Relaxed crystal structures

Fe2Al2Sb2O9 (Pbam), relaxed in r2SCAN+U:
{"group": "Pbam", "cell": {"a": 8.035, "b": 8.144, "c": 5.862}, "sites": [["Sb", "4g", 0.1958, 0.3184, 0], ["Fe", "4e", 0, 0, 0.2619], ["Al", "4h", 0.1462, 0.6554, 0.5], ["O", "2d", 0, 0.5, 0.5], ["O", "4g", 0.1505, 0.0693, 0], ["O", "4h", 0.1425, 0.0929, 0.5], ["O", "8i", 0.1344, 0.7847, 0.2486]]}

Fe2Ga2Sb2O9 (Pbam), relaxed in r2SCAN+U:
{"group": "Pbam", "cell": {"a": 8.145, "b": 8.21, "c": 5.928}, "sites": [["Sb", "4g", 0.191, 0.3205, 0], ["Fe", "4e", 0, 0, 0.2589], ["Ga", "4h", 0.1503, 0.6589, 0.5], ["O", "2d", 0, 0.5, 0.5], ["O", "4g", 0.1477, 0.0755, 0], ["O", "4h", 0.1318, 0.0983, 0.5], ["O", "8i", 0.1385, 0.7922, 0.2417]]}

Bi2Fe2In2O9 (Pbam), relaxed in r2SCAN+U:
{"group": "Pbam", "cell": {"a": 8.077, "b": 8.63, "c": 6.269}, "sites": [["Bi", "4g", 0.1625, 0.3304, 0], ["Fe", "4e", 0, 0, 0.2519], ["In", "4h", 0.1499, 0.682, 0.5], ["O", "2d", 0, 0.5, 0.5], ["O", "4g", 0.1454, 0.0832, 0], ["O", "4h", 0.1027, 0.1151, 0.5], ["O", "8i", 0.1481, 0.8151, 0.2276]]}

Bi2Fe2Ga2O9 (Pbam), relaxed in r2SCAN+U:
{"group": "Pbam", "cell": {"a": 8.044, "b": 8.401, "c": 5.965}, "sites": [["Bi", "4g", 0.18, 0.3235, 0], ["Fe", "4e", 0, 0, 0.2591], ["Ga", "4h", 0.1469, 0.6617, 0.5], ["O", "2d", 0, 0.5, 0.5], ["O", "4g", 0.1522, 0.0654, 0], ["O", "4h", 0.1357, 0.0938, 0.5], ["O", "8i", 0.1281, 0.7891, 0.2441]]}

Bi2Ga2Al2O9 (Pbam), relaxed in r2SCAN+U:
{"group": "Pbam", "cell": {"a": 7.843, "b": 8.255, "c": 5.833}, "sites": [["Bi", "4g", 0.1766, 0.3276, 0], ["Ga", "4e", 0, 0, 0.2614], ["Al", "4h", 0.1455, 0.6591, 0.5], ["O", "2d", 0, 0.5, 0.5], ["O", "4g", 0.1489, 0.0646, 0], ["O", "4h", 0.142, 0.0887, 0.5], ["O", "8i", 0.1272, 0.7863, 0.2511]]}

Ga2Al2Sb2O9 (Pbam), relaxed in r2SCAN+U:
{"group": "Pbam", "cell": {"a": 7.928, "b": 8.058, "c": 5.808}, "sites": [["Sb", "4g", 0.1899, 0.3253, 0], ["Ga", "4e", 0, 0, 0.2613], ["Al", "4h", 0.1484, 0.6573, 0.5], ["O", "2d", 0, 0.5, 0.5], ["O", "4g", 0.1458, 0.0721, 0], ["O", "4h", 0.1379, 0.0936, 0.5], ["O", "8i", 0.1366, 0.7891, 0.2481]]}

Ga2Al2Sb2O9 (Pbam), relaxed in r2SCAN+U:
{"group": "Pbam", "cell": {"a": 7.918, "b": 8.017, "c": 5.739}, "sites": [["Ga", "4g", 0.1551, 0.3372, 0], ["Al", "4e", 0, 0, 0.2418], ["Sb", "4h", 0.1802, 0.6673, 0.5], ["O", "2c", 0, 0.5, 0], ["O", "4g", 0.1234, 0.904, 0], ["O", "4h", 0.1365, 0.919, 0.5], ["O", "8i", 0.1399, 0.1956, 0.2581]]}
